Relaxed structures from a DFT study of randomly placed Ti vacancies in TiSi2 (Fddd); 6.2 per 100 lattice sites, or 19% of the Ti sites

They can include metastable forms, forms that only their symmetry keeps from distorting, and reference structures, such as a clean host or a free molecule. Many lattices were held, and may come from another functional. Learned potentials proposed many of the starting structures, and made any amorphous part.

A periodic cell (140 Si and 57 Ti atoms), relaxed in PBEsol with the lattice free:
197
Lattice="-4.7123 -12.2024 4.2588 4.7104 4.0529 12.7316 -11.7666 8.1214 4.235" pbc="T T T"
Si -1.202 -0.692 2.104
Si -3.519 0.704 2.145
Si -1.196 -3.328 2.157
Si -4.615 -2.706 4.15
Ti -4.673 -8.155 4.249
Si -2.34 -6.847 4.195
Si -4.706 -5.429 4.22
Si -7.174 -1.379 4.184
Si -2.449 -1.404 4.151
Ti -4.78 -0.052 4.248
Si -9.443 2.74 4.238
Si -4.723 -10.863 4.27
Ti -7.017 -4.079 4.269
Ti -2.359 -4.14 4.276
Ti -0.03 -0.012 4.265
Si -7.042 1.311 4.269
Ti -7.036 4.041 4.256
Si -9.396 5.408 4.254
Si -2.441 1.375 4.36
Si -4.616 2.665 4.366
Ti -3.484 -6.143 6.296
Ti -5.911 -2.079 6.301
Ti -10.574 -2.002 6.3
Si -3.534 -0.746 6.331
Ti -12.969 2.096 6.347
Ti -5.873 -10.168 6.438
Si -8.249 -8.89 6.416
Si -10.572 -7.408 6.39
Si -5.873 -7.446 6.361
Ti -8.189 -6.105 6.371
Si -1.147 -4.82 6.363
Si -10.495 -4.725 6.439
Si -5.774 -4.733 6.417
Si -8.306 -3.399 6.393
Si -3.605 -3.399 6.415
Ti -1.21 -2.076 6.354
Si -12.949 -0.577 6.395
Si -8.144 -0.645 6.442
Si -1.178 0.69 6.399
Ti -8.278 2.036 6.363
Ti 1.192 2.015 6.392
Si -5.9 3.326 6.409
Si -10.616 3.366 6.362
Si -8.216 4.767 6.38
Si -3.516 4.767 6.372
Ti -10.606 6.09 6.384
Ti -5.891 6.059 6.403
Si -8.263 7.382 6.369
Si -3.459 -8.818 6.491
Si -10.692 0.64 6.468
Si -5.948 0.624 6.469
Si -1.083 3.478 6.539
Si -4.714 -6.688 8.439
Si -2.325 -5.503 8.437
Si -11.765 -2.652 8.431
Si -4.75 -1.271 8.412
Si -4.637 1.428 8.373
Si -2.478 2.637 8.367
Ti -7.015 -8.112 8.51
Si -9.383 -6.835 8.515
Si -11.739 -5.368 8.519
Si -7.025 -5.385 8.49
Ti -14.114 -4.061 8.473
Si -2.389 -2.785 8.489
Si -7.05 -2.52 8.477
Si -9.411 -1.526 8.476
Si -0.035 -1.359 8.484
Si -14.122 -1.345 8.548
Ti -2.376 -0.042 8.504
Si -9.402 1.292 8.502
Si -0.001 1.365 8.521
Si -11.746 2.627 8.492
Si -7.095 2.746 8.524
Si 2.385 2.744 8.5
Ti -9.429 4.031 8.473
Ti -4.753 4.134 8.518
Si -11.773 5.371 8.497
Si -2.319 5.397 8.466
Si -4.772 -9.461 8.583
Si -7.15 5.447 8.589
Si -9.339 6.734 8.582
Si -10.517 -3.458 10.509
Si -5.846 -3.425 10.512
Si -10.627 -0.657 10.523
Si -5.969 -0.638 10.503
Si 1.066 3.381 10.527
Si -1.102 4.678 10.515
Si -3.518 -7.555 10.577
Ti -5.859 -6.075 10.607
Ti -1.2 -6.089 10.61
Si -8.281 -4.763 10.563
Si -3.513 -4.657 10.628
Si -15.314 -3.375 10.621
Ti -12.903 -2.14 10.613
Ti -8.246 -2.054 10.627
Ti -3.585 -1.956 10.568
Ti 1.148 -2.043 10.586
Si -1.2 -0.718 10.607
Si -12.948 0.545 10.597
Si -8.164 0.65 10.566
Si -3.563 0.733 10.584
Si 1.172 0.701 10.624
Ti -10.574 1.98 10.625
Ti -1.212 1.995 10.641
Ti -5.873 2.06 10.643
Si -8.257 3.344 10.645
Si -3.524 3.337 10.603
Si -10.597 4.723 10.601
Ti -3.52 6.049 10.613
Si -10.632 7.42 10.624
Si -5.879 7.414 10.58
Si -8.243 8.849 10.603
Si -1.278 -3.431 10.667
Si -5.885 4.746 10.676
Si -2.386 -6.564 12.744
Si 0.024 -5.614 12.739
Si -9.387 -5.393 12.74
Ti -7.035 -4.064 12.718
Ti -11.758 -4.031 12.704
Si -14.124 -2.765 12.748
Si -9.429 -2.751 12.724
Si -4.704 -2.805 12.692
Si -0.004 -2.745 12.704
Si -7.026 -1.373 12.717
Si -2.351 -1.363 12.727
Si -11.707 -1.35 12.68
Ti -4.713 -0.079 12.682
Ti -9.423 -0.023 12.737
Ti -0.053 0.001 12.708
Si -7.061 1.292 12.722
Ti -11.761 4.052 12.732
Ti -2.311 4.054 12.714
Ti 2.358 4.099 12.672
Si -9.323 5.401 12.653
Si -7.147 6.722 12.653
Si -2.337 6.789 12.739
Ti -9.43 8.11 12.742
Ti -4.729 8.106 12.725
Si -7.093 9.41 12.727
Si -4.711 -5.423 12.781
Si -11.737 1.302 12.763
Si -2.439 1.351 12.796
Si 2.251 1.394 12.824
Si -4.621 2.635 12.836
Si -9.444 2.701 12.757
Si 0.082 2.68 12.775
Ti -7.034 3.981 12.792
Si -4.687 5.357 12.769
Si -0.005 5.357 12.753
Si -1.107 -7.508 14.78
Si -1.245 -4.746 14.817
Si -8.252 -3.383 14.846
Si -3.463 -3.402 14.787
Si 1.233 -3.424 14.778
Ti -10.605 -2.059 14.847
Ti -1.146 -2.084 14.837
Si -8.204 -0.738 14.847
Si -3.491 -0.745 14.847
Si 1.145 -0.707 14.845
Si -12.991 -0.639 14.758
Si -1.212 0.634 14.848
Si -5.865 0.655 14.827
Ti -8.231 1.971 14.843
Si -1.18 3.368 14.841
Ti -5.919 6.064 14.846
Si -5.896 8.841 14.85
Ti -3.504 -6.153 14.916
Si -5.88 -4.821 14.874
Ti -5.85 -2.083 14.852
Si -5.859 3.347 14.9
Si -10.529 3.409 14.91
Si -8.305 4.709 14.944
Si -3.507 4.73 14.883
Ti -1.167 6.101 14.88
Si -8.248 7.375 14.852
Si -3.533 7.379 14.861
Ti -8.28 10.129 14.862
Si -10.662 0.618 14.955
Si -4.615 1.384 16.863
Si -2.32 -5.401 17.02
Ti -4.681 -4.082 16.981
Si -7.058 -2.754 16.983
Si -2.334 -2.763 16.965
Si -9.412 -1.31 16.967
Si -4.674 -1.324 16.976
Ti -7.021 -0.002 16.987
Si -9.383 1.427 17.008
Si -7.074 2.715 16.961
Ti -4.726 4.083 17.046
Si -7.05 5.397 17.003
Si -9.465 6.818 16.953
Ti -7.095 8.149 16.988
Si -7.052 10.87 16.963
Si -10.655 -0.689 19.045
Ti -8.23 -2.024 19.108
Si -8.224 0.701 19.092
Ti -10.582 2.047 19.141

A periodic cell (140 Si and 57 Ti atoms), relaxed in PBEsol with the lattice free:
197
Lattice="-11.7694 -4.0662 0.0055 2.3624 -12.2348 8.4799 -2.3658 8.149 12.7106" pbc="T T T"
Si -8.322 -4.735 2.006
Si -10.503 -3.431 2.021
Si -5.866 -3.365 2.095
Si -1.16 -3.333 2.134
Ti -8.207 -2.057 2.129
Ti -3.499 -2.043 2.118
Si -5.865 -0.674 2.148
Si -1.148 -0.728 2.105
Ti -10.598 -6.138 2.166
Ti -9.409 -8.154 4.247
Si -2.331 -6.806 4.223
Si -4.681 -5.419 4.237
Ti -11.721 -4.091 4.223
Ti -7.057 -4.052 4.193
Ti -2.32 -4.111 4.249
Si -9.435 -2.814 4.228
Si -4.705 -2.739 4.222
Si -7.083 -1.29 4.23
Ti -4.723 -8.109 4.259
Si -7.12 -6.742 4.334
Si -9.314 -5.437 4.298
Si 0.011 -5.412 4.264
Si -2.261 -1.427 4.337
Si -11.736 -1.32 4.263
Ti -4.666 -0.062 4.295
Si -2.324 1.286 4.257
Si -0.024 -2.726 4.368
Si -10.505 0.595 6.207
Si 1.132 -8.77 6.252
Si -1.068 -7.473 6.28
Si -5.91 -4.851 6.327
Si -3.547 -3.423 6.315
Si -8.249 -3.286 6.33
Ti -5.893 -2.027 6.349
Si -8.336 -0.633 6.27
Si -5.93 0.697 6.334
Ti -3.547 2.05 6.332
Si -8.143 -11.393 6.371
Ti -10.512 -10.155 6.386
Ti -1.212 -10.205 6.425
Si -3.602 -8.867 6.386
Si -8.191 -8.699 6.426
Ti -3.502 -6.136 6.372
Si -10.566 -4.811 6.355
Ti -10.609 -2.075 6.395
Si -3.493 -0.691 6.399
Si -1.166 0.714 6.363
Si -1.193 3.345 6.352
Si -5.972 -7.617 6.461
Si -10.566 -7.533 6.498
Si -1.048 -4.669 6.457
Si -2.241 -2.631 8.334
Ti -2.346 -8.128 8.419
Si -7.19 -5.4 8.412
Ti -4.7 -4.069 8.447
Si -9.459 1.334 8.435
Ti -4.708 4.069 8.42
Si -9.385 -14.936 8.451
Si -2.358 -13.562 8.502
Si -7.043 -13.483 8.489
Ti -9.356 -12.2 8.459
Ti -4.716 -12.238 8.522
Ti -0.027 -12.148 8.515
Si -9.363 -9.471 8.488
Si 0.082 -9.438 8.451
Si -4.761 -6.85 8.467
Si 0.018 -6.837 8.464
Si -9.544 -6.565 8.469
Si -2.305 -5.374 8.471
Ti -9.465 -4.004 8.485
Si -11.789 -2.802 8.492
Si -7.087 -2.764 8.477
Si -9.423 -1.308 8.485
Si -4.702 -1.339 8.493
Ti -11.793 0.015 8.507
Ti -7.075 -0.003 8.475
Ti -2.303 -0.035 8.529
Si -4.708 1.324 8.453
Si -7.071 2.737 8.451
Si -2.372 2.782 8.458
Si -6.945 -10.925 8.558
Si -2.426 -10.8 8.643
Si -4.606 -9.622 8.676
Si -11.764 -5.503 8.961
Si -6.021 -8.731 10.432
Si -8.182 -7.535 10.35
Si -1.089 -3.505 10.414
Si -1.182 -8.892 10.529
Si -5.868 4.798 10.546
Si -10.561 -11.522 10.608
Ti -8.308 -10.169 10.604
Ti 1.241 -10.21 10.61
Si -10.71 -8.946 10.565
Si -3.568 -7.465 10.558
Ti -1.185 -6.166 10.61
Ti -5.929 -6.063 10.567
Si -8.274 -4.757 10.589
Si -3.527 -4.804 10.584
Si -5.892 -3.363 10.597
Ti -3.475 -2.058 10.578
Ti -8.277 -2.049 10.62
Si -10.623 -0.729 10.606
Si -5.888 -0.703 10.611
Si -8.264 0.704 10.579
Si -3.558 0.733 10.588
Si -12.975 0.755 10.62
Ti -10.624 2.031 10.557
Ti -5.891 2.041 10.577
Ti -1.192 2.076 10.566
Si -8.255 3.39 10.564
Si -3.533 3.405 10.573
Si -8.15 -12.905 10.678
Si -1.137 -11.583 10.671
Si -10.698 -3.425 10.7
Si -6.033 -11.656 10.853
Si -1.2 -0.497 10.851
Si -4.587 -10.821 12.6
Si -2.437 -9.585 12.604
Ti -9.413 -8.154 12.632
Si -9.483 -5.523 12.583
Si 0.075 -2.856 12.627
Si -4.617 5.494 12.622
Si -2.442 6.759 12.591
Si -7.034 -9.504 12.659
Ti -0.047 -8.243 12.664
Ti -4.744 -8.141 12.693
Si -2.387 -6.859 12.698
Si -7.119 -6.839 12.671
Si -4.725 -5.409 12.715
Ti -7.087 -4.101 12.705
Ti -2.293 -4.071 12.682
Si -4.704 -2.736 12.719
Si -11.786 -1.304 12.744
Si -7.067 -1.334 12.732
Ti -9.42 -0.018 12.707
Ti -4.681 -0.015 12.738
Si -11.765 1.305 12.732
Si -7.077 1.342 12.7
Si -2.345 1.328 12.693
Si -9.404 2.718 12.673
Si -4.705 2.758 12.689
Ti -7.037 4.102 12.674
Ti -2.351 4.056 12.736
Si -9.448 5.405 12.712
Si 0.061 -5.514 12.802
Si -9.438 -2.78 12.757
Si -2.397 -1.373 12.768
Si -9.546 -10.802 12.873
Si -10.654 -4.709 14.666
Ti -5.886 -10.157 14.824
Si -8.268 -8.885 14.774
Si -3.528 -8.862 14.793
Si -10.584 -7.399 14.814
Si -5.936 -7.441 14.81
Si -1.184 -7.45 14.788
Ti -8.274 -6.053 14.807
Ti -3.528 -6.13 14.829
Si -5.885 -4.768 14.839
Si -3.513 -3.381 14.839
Ti -1.157 -2.108 14.818
Si -1.162 0.555 14.804
Si -5.903 0.709 14.82
Ti -8.268 2.057 14.834
Ti -3.515 2.06 14.795
Si -5.866 3.397 14.81
Si -1.201 -4.804 14.858
Si -8.211 -3.34 14.865
Ti -10.608 -2.028 14.894
Ti -5.868 -2.012 14.871
Si -12.958 -0.74 14.864
Si -8.275 -0.708 14.866
Si -10.576 0.721 14.85
Si -3.436 -0.625 14.97
Si -9.54 -9.526 16.858
Ti -7.108 -8.199 16.919
Si -9.418 -6.845 16.932
Si -4.735 -6.822 16.931
Si 0 -6.692 16.948
Si -11.755 -5.384 16.893
Ti -9.438 -4.112 16.918
Si -2.289 -5.473 17.049
Si -7.076 -5.404 16.95
Ti -4.715 -4.077 16.969
Ti -0.013 -4.027 16.969
Si -11.766 -2.737 16.98
Si -2.372 -2.743 16.976
Si -4.729 -1.328 16.997
Si -7.127 -2.689 17.071
Si -9.364 -1.388 17.055
Ti -10.623 -6.025 19.025
Si -8.322 -7.5 19.11
Ti -5.905 -6.14 19.084
Si -8.231 -4.844 19.058
Si -3.572 -4.757 19.115
Si -5.859 -3.4 19.117
Si -1.194 -3.337 19.085
Si -10.486 -8.722 19.219

A periodic cell (140 Si and 57 Ti atoms), relaxed in PBEsol with the lattice free:
197
Lattice="-11.774 0.0268 -4.2538 -2.3298 -12.2251 8.5171 -2.354 8.1088 12.7077" pbc="T T T"
Si -8.221 -0.664 -2.164
Si -10.557 0.751 -2.155
Si -11.699 -2.571 -0.173
Si -9.478 -1.377 -0.096
Si -11.697 -5.393 0.033
Ti -9.436 -4.018 0
Si -7.061 -2.709 -0.005
Si -4.689 -1.316 -0.003
Ti -2.304 -0.08 0.036
Ti -7.037 0.002 -0.029
Ti -11.742 0.091 0
Si -9.4 1.336 -0.022
Si -12.964 -7.415 2.091
Si -8.223 -4.735 2.089
Si -5.869 -3.363 2.108
Ti -8.243 -2.016 2.122
Ti -3.483 -2.031 2.126
Si -10.568 -0.716 2.098
Si -5.86 -0.679 2.123
Si -8.23 0.717 2.116
Si -3.503 0.703 2.129
Si -12.943 0.771 2.116
Ti -10.581 2.029 2.098
Ti -5.848 2.031 2.102
Si -12.974 -4.709 2.166
Si -10.563 -3.456 2.159
Si -1.139 -0.746 2.17
Si -12.892 3.456 2.19
Si -11.717 -6.725 4.197
Si -9.432 -5.519 4.162
Si -4.689 -5.373 4.243
Ti -7.051 -4.062 4.212
Ti -2.296 -4.093 4.217
Si -4.683 -2.73 4.241
Si -11.818 -1.38 4.185
Si -9.414 2.761 4.209
Si -11.745 -9.459 4.254
Ti -9.39 -8.188 4.284
Ti -11.723 -4.111 4.284
Si -9.401 -2.774 4.269
Si -7.042 -1.32 4.251
Ti -9.441 0 4.253
Ti -4.667 -0.015 4.269
Si -11.806 1.261 4.269
Si -7.03 1.328 4.253
Si -2.334 1.337 4.255
Si -4.695 2.748 4.277
Ti -7.05 4.028 4.291
Si -7.109 -6.72 4.363
Si -2.239 -1.401 4.369
Si -12.933 4.57 6.174
Si -3.529 -8.826 6.344
Si -10.634 3.433 6.257
Si -8.302 4.795 6.33
Si -8.204 -11.485 6.363
Ti -10.548 -10.156 6.391
Si -12.903 -8.843 6.361
Si -8.222 -8.772 6.431
Si -5.88 -7.51 6.425
Si -10.556 -7.445 6.39
Ti -3.511 -6.109 6.392
Si -10.593 -4.78 6.402
Si -5.87 -4.774 6.359
Si -8.219 -3.391 6.377
Si -3.502 -3.402 6.358
Si -12.947 -3.348 6.386
Ti -10.581 -2.04 6.388
Ti -5.87 -2.031 6.397
Si -12.927 -0.769 6.369
Si -8.248 -0.726 6.368
Si -3.501 -0.672 6.4
Si -10.606 0.706 6.401
Si -5.817 0.749 6.373
Ti -8.227 2.07 6.36
Ti -3.462 2.086 6.423
Ti -10.638 6.071 6.359
Si -5.785 3.472 6.528
Si -11.866 2.635 8.308
Ti -14.194 3.986 8.332
Si -6.945 -10.866 8.445
Si -4.758 -9.563 8.436
Ti -2.343 -8.216 8.449
Si -13.994 -6.731 8.412
Si -7.128 -5.49 8.399
Si -2.236 -2.706 8.426
Si -14.042 1.341 8.415
Si -7.068 5.355 8.404
Si -2.343 5.443 8.433
Si -9.409 6.774 8.431
Si -2.32 -10.955 8.515
Si -9.372 -9.467 8.52
Si -14.09 -9.388 8.504
Ti -11.726 -8.141 8.516
Si -4.694 -6.832 8.493
Ti -14.118 -4.077 8.548
Ti -9.457 -4.093 8.497
Ti -4.685 -4.072 8.496
Si -11.756 -2.837 8.511
Si -14.132 -1.317 8.471
Si -4.678 -1.315 8.499
Ti -11.724 -0.103 8.539
Ti -7.022 0.022 8.453
Ti -2.357 0.027 8.531
Si -9.397 1.318 8.479
Ti -9.461 4.044 8.453
Si -11.906 5.393 8.527
Si -14.052 6.684 8.519
Ti -7.054 -8.147 8.574
Si -9.429 -6.711 8.596
Si -2.253 -5.509 8.597
Si -7.139 -2.708 8.565
Si -9.322 -1.39 8.571
Si -4.697 1.502 8.624
Si -7.046 2.656 8.559
Si -11.751 -5.505 8.731
Si -2.123 2.658 8.675
Si -3.77 3.416 10.379
Si -12.958 3.363 10.531
Si -5.863 4.769 10.512
Ti -3.484 -10.201 10.624
Si -10.535 -8.854 10.632
Si -3.502 -7.467 10.589
Ti -5.878 -6.133 10.597
Si -3.521 -4.781 10.632
Si -8.186 -4.695 10.55
Si -5.89 -3.388 10.622
Ti -3.524 -2.09 10.599
Ti -12.944 -1.977 10.592
Si -5.899 -0.697 10.592
Si -8.246 0.62 10.585
Si -12.934 0.746 10.603
Ti -10.616 2.024 10.572
Si -8.272 3.351 10.59
Si -10.616 4.743 10.574
Ti -8.221 6.064 10.562
Ti -3.526 6.063 10.571
Si -5.878 7.369 10.575
Si -5.827 -8.879 10.663
Si -13.023 -7.502 10.738
Si -8.209 -7.467 10.689
Si -10.679 -3.551 10.74
Si -10.562 -0.737 10.655
Si -3.521 0.626 10.653
Si -12.945 -4.61 10.766
Si -9.46 -5.535 12.603
Si -9.375 -2.677 12.631
Si -6.996 1.361 12.645
Si -4.746 2.616 12.598
Si -11.702 -6.749 12.658
Si -4.7 -5.43 12.729
Ti -7.09 -4.149 12.744
Si -14.11 -2.764 12.708
Si -4.729 -2.773 12.729
Si -7.152 -1.411 12.653
Ti -4.718 -0.089 12.739
Ti -14.125 -0.028 12.702
Ti -9.436 0.064 12.74
Si -9.421 2.721 12.702
Ti -7.057 4.054 12.69
Si -4.712 5.318 12.683
Ti -4.639 -8.114 12.762
Si -7.032 -6.832 12.761
Si -14.137 -5.472 12.762
Si -11.758 -1.307 12.757
Si -11.836 1.364 12.787
Si -10.659 -4.721 14.695
Si -12.849 -3.445 14.746
Ti -3.501 -6.071 14.828
Ti -8.277 -6.022 14.807
Si -8.269 -3.326 14.825
Ti -15.285 -2.083 14.843
Ti -5.911 -2.027 14.841
Si -3.535 -0.693 14.845
Si -5.914 0.684 14.818
Ti -8.246 2.008 14.838
Ti -3.525 2.005 14.824
Si -5.85 3.332 14.802
Si -3.513 4.692 14.759
Si -5.923 -7.474 14.937
Si -15.332 -4.825 14.856
Si -5.884 -4.774 14.86
Si -3.542 -3.371 14.865
Ti -10.577 -2.003 14.882
Si -12.952 -0.709 14.852
Si -8.26 -0.718 14.85
Si -10.559 0.691 14.9
Ti -14.088 -4.108 16.919
Ti -9.418 -4.135 16.929
Si -4.701 1.313 16.947
Si -7.045 -5.386 16.961
Ti -4.717 -4.045 16.99
Si -11.768 -2.787 16.953
Si -7.13 -2.723 17.037
Si -4.711 -1.37 16.971
Ti -7.072 0.031 16.964
Si -9.333 -1.406 17.059
Si -5.896 -3.432 19.126
